Relaxed structures from a DFT study of CCHCHCHCCHCHC adsorbed on Rh(111) precovered with 6.0 O per nm²

They can include metastable forms and reference structures, such as a clean host or a free molecule. Learned potentials proposed many of the starting structures, and made any amorphous part.

A slab (C8H5O6Rh64), relaxed in rev-vdW-DF2 with the first 32 atoms held:
83
Lattice="10.7803 0 0 -5.3901 9.336 0 0 0 22.5" pbc="T T F"
Rh 0 1.556 6
Rh 2.695 1.556 6
Rh 5.39 1.556 6
Rh 8.085 1.556 6
Rh -1.347 3.89 6
Rh 1.347 3.89 6
Rh 4.043 3.89 6
Rh 6.738 3.89 6
Rh -2.695 6.224 6
Rh 0 6.224 6
Rh 2.695 6.224 6
Rh 5.39 6.224 6
Rh -4.043 8.558 6
Rh -1.348 8.558 6
Rh 1.348 8.558 6
Rh 4.043 8.558 6
Rh 1.347 0.778 8.2
Rh 4.043 0.778 8.2
Rh 6.738 0.778 8.2
Rh 9.433 0.778 8.2
Rh 0 3.112 8.2
Rh 2.695 3.112 8.2
Rh 5.39 3.112 8.2
Rh 8.085 3.112 8.2
Rh -1.347 5.446 8.2
Rh 1.347 5.446 8.2
Rh 4.043 5.446 8.2
Rh 6.738 5.446 8.2
Rh -2.695 7.78 8.2
Rh 0 7.78 8.2
Rh 2.695 7.78 8.2
Rh 5.39 7.78 8.2
Rh -1.341 2.333 10.342
Rh 1.375 2.355 10.344
Rh 1.344 6.999 10.341
Rh 2.708 0.008 10.358
Rh 5.397 0.002 10.391
Rh 4.045 2.329 10.36
Rh 6.726 2.351 10.382
Rh -0.003 4.67 10.408
Rh 2.717 4.665 10.412
Rh 5.385 4.665 10.357
Rh 8.08 4.672 10.359
Rh -4.042 7.004 10.364
Rh -1.351 6.988 10.4
Rh 4.029 6.99 10.381
Rh 2.68 9.325 10.374
Rh 5.385 9.329 10.393
Rh 8.03 1.564 12.536
Rh 5.395 6.321 12.536
Rh -4.014 8.563 12.526
Rh 0.039 1.567 12.588
Rh 5.403 1.58 12.566
Rh -1.35 3.875 12.635
Rh 1.359 3.882 12.608
Rh -1.37 8.571 12.598
Rh 4.089 3.917 12.744
Rh 6.811 3.881 12.724
Rh -2.708 6.244 12.658
Rh -0.03 6.218 12.673
Rh 2.694 6.229 12.677
Rh 1.315 8.598 12.707
Rh 4.084 8.601 12.705
Rh 2.681 1.545 12.867
C 9.486 0.894 13.827
C 5.474 4.798 13.829
O 4.207 2.3 13.943
O 1.327 5.389 13.89
O -0.085 7.809 13.894
O 2.733 7.787 13.912
O -2.755 9.159 13.931
O 1.23 2.437 13.952
C 8.114 4.162 14.281
C 8.638 1.706 14.604
C -1.772 3.15 14.702
C -2.577 5.54 14.736
C 5.701 5.92 14.667
C 7.065 6.358 14.89
H -1.652 5.866 15.228
H 4.895 6.384 15.244
H 7.885 1.294 15.288
H -0.923 3.417 15.351
H -3.574 7.333 15.364

A slab (C8H5O6Rh64), relaxed in rev-vdW-DF2 with the first 32 atoms held:
83
Lattice="10.7803 0 0 -5.3901 9.336 0 0 0 22.5" pbc="T T F"
Rh 0 1.556 6
Rh 2.695 1.556 6
Rh 5.39 1.556 6
Rh 8.085 1.556 6
Rh -1.347 3.89 6
Rh 1.347 3.89 6
Rh 4.043 3.89 6
Rh 6.738 3.89 6
Rh -2.695 6.224 6
Rh 0 6.224 6
Rh 2.695 6.224 6
Rh 5.39 6.224 6
Rh -4.043 8.558 6
Rh -1.348 8.558 6
Rh 1.348 8.558 6
Rh 4.043 8.558 6
Rh 1.347 0.778 8.2
Rh 4.043 0.778 8.2
Rh 6.738 0.778 8.2
Rh 9.433 0.778 8.2
Rh 0 3.112 8.2
Rh 2.695 3.112 8.2
Rh 5.39 3.112 8.2
Rh 8.085 3.112 8.2
Rh -1.347 5.446 8.2
Rh 1.347 5.446 8.2
Rh 4.043 5.446 8.2
Rh 6.738 5.446 8.2
Rh -2.695 7.78 8.2
Rh 0 7.78 8.2
Rh 2.695 7.78 8.2
Rh 5.39 7.78 8.2
Rh 1.344 6.999 10.336
Rh 2.713 0.003 10.374
Rh 5.406 0.007 10.36
Rh -1.328 2.332 10.361
Rh 4.049 2.344 10.373
Rh 1.371 2.351 10.359
Rh 6.726 2.353 10.382
Rh -0.007 4.66 10.419
Rh 2.703 4.679 10.38
Rh 5.387 4.661 10.368
Rh 8.078 4.67 10.379
Rh -4.036 7.008 10.383
Rh -1.358 6.994 10.413
Rh 4.038 6.987 10.381
Rh 2.679 9.327 10.367
Rh 5.38 9.318 10.36
Rh 8.013 1.585 12.521
Rh 5.411 6.321 12.539
Rh 0.036 1.54 12.618
Rh 5.436 1.568 12.575
Rh -1.332 3.858 12.645
Rh 1.323 3.87 12.637
Rh -0.049 6.197 12.636
Rh -4.036 8.572 12.555
Rh -1.346 8.553 12.631
Rh 2.745 1.585 12.718
Rh 6.798 3.878 12.714
Rh 4.101 3.967 12.712
Rh 2.697 6.239 12.668
Rh -2.713 6.298 12.677
Rh 1.354 8.572 12.712
Rh 4.041 8.59 12.7
C 9.423 0.887 13.812
O 1.352 0.673 13.889
O 4.175 0.793 13.863
O 2.711 3.185 13.892
C 5.462 4.771 13.857
O 1.284 5.408 13.865
O -0.062 7.745 13.877
O 2.736 7.765 13.929
C 8.111 4.163 14.272
C 8.599 1.703 14.604
C -1.787 3.142 14.705
C -2.574 5.538 14.73
C 5.703 5.921 14.657
C 7.073 6.372 14.858
H -1.651 5.857 15.232
H 4.907 6.389 15.245
H 7.836 1.3 15.282
H -3.573 7.34 15.347
H -0.958 3.398 15.383

A slab (C8H5O6Rh64), relaxed in rev-vdW-DF2 with the first 32 atoms held:
83
Lattice="10.7803 0 0 -5.3901 9.336 0 0 0 22.5" pbc="T T F"
Rh 0 1.556 6
Rh 2.695 1.556 6
Rh 5.39 1.556 6
Rh 8.085 1.556 6
Rh -1.347 3.89 6
Rh 1.347 3.89 6
Rh 4.043 3.89 6
Rh 6.738 3.89 6
Rh -2.695 6.224 6
Rh 0 6.224 6
Rh 2.695 6.224 6
Rh 5.39 6.224 6
Rh -4.043 8.558 6
Rh -1.348 8.558 6
Rh 1.348 8.558 6
Rh 4.043 8.558 6
Rh 1.347 0.778 8.2
Rh 4.043 0.778 8.2
Rh 6.738 0.778 8.2
Rh 9.433 0.778 8.2
Rh 0 3.112 8.2
Rh 2.695 3.112 8.2
Rh 5.39 3.112 8.2
Rh 8.085 3.112 8.2
Rh -1.347 5.446 8.2
Rh 1.347 5.446 8.2
Rh 4.043 5.446 8.2
Rh 6.738 5.446 8.2
Rh -2.695 7.78 8.2
Rh 0 7.78 8.2
Rh 2.695 7.78 8.2
Rh 5.39 7.78 8.2
Rh 8.079 0.003 10.347
Rh -1.347 2.332 10.345
Rh 6.726 2.338 10.348
Rh -4.042 7.002 10.345
Rh 1.331 7 10.35
Rh 5.384 0.004 10.45
Rh 1.346 2.342 10.365
Rh 4.043 2.336 10.363
Rh -2.681 4.676 10.431
Rh 0.002 4.672 10.352
Rh 2.69 4.667 10.393
Rh 5.388 4.664 10.368
Rh -1.349 6.988 10.366
Rh 4.041 6.995 10.387
Rh -2.702 9.327 10.397
Rh 5.386 9.335 10.365
Rh 5.399 6.181 12.544
Rh 1.415 8.534 12.546
Rh 0.064 1.537 12.602
Rh 8.079 1.526 12.559
Rh 2.699 1.575 12.589
Rh 1.349 3.896 12.606
Rh 4.029 3.929 12.569
Rh -0.033 6.211 12.642
Rh 4.04 8.591 12.644
Rh -1.347 3.873 12.681
Rh 6.672 3.889 12.705
Rh -2.689 6.218 12.667
Rh 2.749 6.247 12.684
Rh -4.09 8.525 12.694
Rh -1.318 8.536 12.727
Rh 5.445 1.508 12.839
C 8.092 3.121 13.815
O -0.033 0.056 13.916
C 3.971 0.743 13.888
O 0.069 3.056 13.885
O 1.386 5.444 13.868
O 6.638 6.885 13.887
O -1.335 6.96 13.945
O 2.69 7.837 13.908
C 5.617 3.065 14.27
C 7.78 2.054 14.698
C 4.337 3.635 14.689
C 3.104 1.418 14.796
C 6.349 2.004 14.902
C 3.215 2.818 15.021
H 4.36 4.635 15.137
H 2.317 0.862 15.315
H 8.497 1.53 15.334
H 2.377 3.305 15.528
H 5.912 1.402 15.705

A slab (C8H5O6Rh64), relaxed in rev-vdW-DF2 with the first 32 atoms held:
83
Lattice="10.7803 0 0 -5.3901 9.336 0 0 0 22.5" pbc="T T F"
Rh 0 1.556 6
Rh 2.695 1.556 6
Rh 5.39 1.556 6
Rh 8.085 1.556 6
Rh -1.347 3.89 6
Rh 1.347 3.89 6
Rh 4.043 3.89 6
Rh 6.738 3.89 6
Rh -2.695 6.224 6
Rh 0 6.224 6
Rh 2.695 6.224 6
Rh 5.39 6.224 6
Rh -4.043 8.558 6
Rh -1.348 8.558 6
Rh 1.348 8.558 6
Rh 4.043 8.558 6
Rh 1.347 0.778 8.2
Rh 4.043 0.778 8.2
Rh 6.738 0.778 8.2
Rh 9.433 0.778 8.2
Rh 0 3.112 8.2
Rh 2.695 3.112 8.2
Rh 5.39 3.112 8.2
Rh 8.085 3.112 8.2
Rh -1.347 5.446 8.2
Rh 1.347 5.446 8.2
Rh 4.043 5.446 8.2
Rh 6.738 5.446 8.2
Rh -2.695 7.78 8.2
Rh 0 7.78 8.2
Rh 2.695 7.78 8.2
Rh 5.39 7.78 8.2
Rh 9.421 2.33 10.333
Rh -4.035 6.994 10.348
Rh 1.329 6.994 10.345
Rh 5.385 0.001 10.431
Rh 10.773 0.007 10.357
Rh 1.351 2.347 10.353
Rh 4.047 2.341 10.366
Rh 6.725 2.349 10.386
Rh -2.682 4.665 10.408
Rh 0 4.669 10.36
Rh 2.689 4.666 10.4
Rh 5.378 4.675 10.414
Rh -1.351 6.979 10.366
Rh 4.04 6.982 10.384
Rh -2.691 9.332 10.385
Rh 2.695 9.332 10.354
Rh 0.029 1.545 12.534
Rh 1.4 8.531 12.521
Rh -4.074 8.596 12.52
Rh 8.076 1.49 12.562
Rh 2.663 1.552 12.582
Rh 1.343 3.869 12.619
Rh 4.015 3.91 12.588
Rh 4.051 8.634 12.639
Rh -1.341 3.843 12.708
Rh -2.662 6.234 12.652
Rh -0.046 6.208 12.667
Rh 2.71 6.221 12.682
Rh 5.356 6.288 12.663
Rh -1.349 8.508 12.712
Rh 5.419 1.478 12.81
Rh 6.671 3.892 12.811
C 8.121 3.034 13.83
C 3.942 0.717 13.876
O 0.071 2.968 13.894
O 1.352 5.426 13.883
O 6.728 5.562 13.915
O 2.661 7.853 13.874
O 5.458 7.927 13.879
O -1.362 6.969 13.982
C 5.6 2.945 14.28
C 7.79 1.979 14.72
C 4.349 3.566 14.706
C 3.075 1.385 14.784
C 6.362 1.915 14.919
C 3.201 2.786 15.018
H 4.417 4.56 15.165
H 2.292 0.828 15.307
H 8.502 1.442 15.35
H 2.369 3.287 15.521
H 5.928 1.292 15.708

A slab (C8H5O6Rh64), relaxed in rev-vdW-DF2 with the first 32 atoms held:
83
Lattice="10.7803 0 0 -5.3901 9.336 0 0 0 22.5" pbc="T T F"
Rh 0 1.556 6
Rh 2.695 1.556 6
Rh 5.39 1.556 6
Rh 8.085 1.556 6
Rh -1.347 3.89 6
Rh 1.347 3.89 6
Rh 4.043 3.89 6
Rh 6.738 3.89 6
Rh -2.695 6.224 6
Rh 0 6.224 6
Rh 2.695 6.224 6
Rh 5.39 6.224 6
Rh -4.043 8.558 6
Rh -1.348 8.558 6
Rh 1.348 8.558 6
Rh 4.043 8.558 6
Rh 1.347 0.778 8.2
Rh 4.043 0.778 8.2
Rh 6.738 0.778 8.2
Rh 9.433 0.778 8.2
Rh 0 3.112 8.2
Rh 2.695 3.112 8.2
Rh 5.39 3.112 8.2
Rh 8.085 3.112 8.2
Rh -1.347 5.446 8.2
Rh 1.347 5.446 8.2
Rh 4.043 5.446 8.2
Rh 6.738 5.446 8.2
Rh -2.695 7.78 8.2
Rh 0 7.78 8.2
Rh 2.695 7.78 8.2
Rh 5.39 7.78 8.2
Rh 4.042 7 10.334
Rh 0.028 0.021 10.391
Rh -1.345 2.33 10.364
Rh 1.358 2.334 10.366
Rh 6.75 2.3 10.402
Rh 4.053 2.351 10.369
Rh -2.682 4.671 10.423
Rh -0.004 4.663 10.368
Rh 2.691 4.65 10.383
Rh 5.394 4.668 10.354
Rh -1.343 7.002 10.395
Rh 1.347 6.988 10.356
Rh 6.734 7.002 10.354
Rh -2.675 9.335 10.368
Rh -0.003 9.332 10.353
Rh 2.69 9.325 10.362
Rh 5.372 1.564 12.546
Rh 2.722 6.212 12.521
Rh -4.028 8.552 12.548
Rh 4.148 8.561 12.531
Rh 2.726 1.575 12.614
Rh 6.692 3.797 12.592
Rh 1.361 3.902 12.649
Rh -0.021 6.199 12.609
Rh 1.338 8.493 12.609
Rh 0.037 1.521 12.681
Rh 8.041 1.524 12.683
Rh -1.379 3.89 12.691
Rh 4.037 3.888 12.737
Rh 5.291 6.231 12.695
Rh -2.795 6.193 12.774
Rh -1.33 8.556 12.838
C 2.72 9.159 13.772
O 4.102 0.925 13.919
O 1.42 2.317 13.884
O 9.378 2.307 13.908
O 0.014 4.707 13.892
C 6.587 5.348 13.866
O 0.101 7.67 13.939
O -2.848 7.822 13.938
C 3.778 6.203 14.242
C 6.237 4.269 14.703
C 3.723 4.813 14.709
C 3.607 8.695 14.8
C 4.821 3.918 14.854
C 3.985 7.359 15.057
H 2.779 4.494 15.168
H 9.436 0.13 15.446
H 4.614 2.971 15.361
H 6.967 3.785 15.361
H 4.59 7.205 15.962

A slab (O6Rh64), relaxed in rev-vdW-DF2 with the first 32 atoms held:
70
Lattice="10.7803 0 0 -5.3901 9.336 0 0 0 22.5" pbc="T T F"
Rh 0 1.556 6
Rh 2.695 1.556 6
Rh 5.39 1.556 6
Rh 8.085 1.556 6
Rh -1.347 3.89 6
Rh 1.347 3.89 6
Rh 4.043 3.89 6
Rh 6.738 3.89 6
Rh -2.695 6.224 6
Rh 0 6.224 6
Rh 2.695 6.224 6
Rh 5.39 6.224 6
Rh -4.043 8.558 6
Rh -1.348 8.558 6
Rh 1.348 8.558 6
Rh 4.043 8.558 6
Rh 1.347 0.778 8.2
Rh 4.043 0.778 8.2
Rh 6.738 0.778 8.2
Rh 9.433 0.778 8.2
Rh 0 3.112 8.2
Rh 2.695 3.112 8.2
Rh 5.39 3.112 8.2
Rh 8.085 3.112 8.2
Rh -1.347 5.446 8.2
Rh 1.347 5.446 8.2
Rh 4.043 5.446 8.2
Rh 6.738 5.446 8.2
Rh -2.695 7.78 8.2
Rh 0 7.78 8.2
Rh 2.695 7.78 8.2
Rh 5.39 7.78 8.2
Rh 2.702 0.001 10.385
Rh -1.339 2.328 10.365
Rh 1.353 2.338 10.385
Rh 4.035 2.331 10.363
Rh 6.724 2.324 10.367
Rh -2.694 4.666 10.351
Rh 0.006 4.672 10.39
Rh 2.695 4.677 10.366
Rh 5.375 4.66 10.364
Rh -4.043 7.007 10.363
Rh -1.342 7.006 10.392
Rh 1.345 7.001 10.352
Rh 4.03 6.995 10.368
Rh 0.006 9.332 10.367
Rh 2.683 9.327 10.371
Rh 5.38 9.326 10.356
Rh 8.074 1.607 12.521
Rh -1.386 3.864 12.518
Rh 6.722 3.881 12.522
Rh -2.738 6.207 12.518
Rh 5.432 6.188 12.524
Rh 4.046 8.561 12.549
Rh -0.074 1.55 12.576
Rh 5.457 1.583 12.591
Rh 1.311 3.885 12.648
Rh 4.093 3.942 12.592
Rh -4.085 8.496 12.577
Rh -0.069 6.189 12.67
Rh 2.74 6.246 12.71
Rh -1.37 8.534 12.651
Rh 1.386 8.595 12.707
Rh 2.682 1.553 12.75
O 1.159 0.67 13.834
O 4.17 0.804 13.841
O 2.777 3.216 13.84
O 1.299 5.418 13.861
O -0.046 7.76 13.864
O 2.832 7.864 13.892
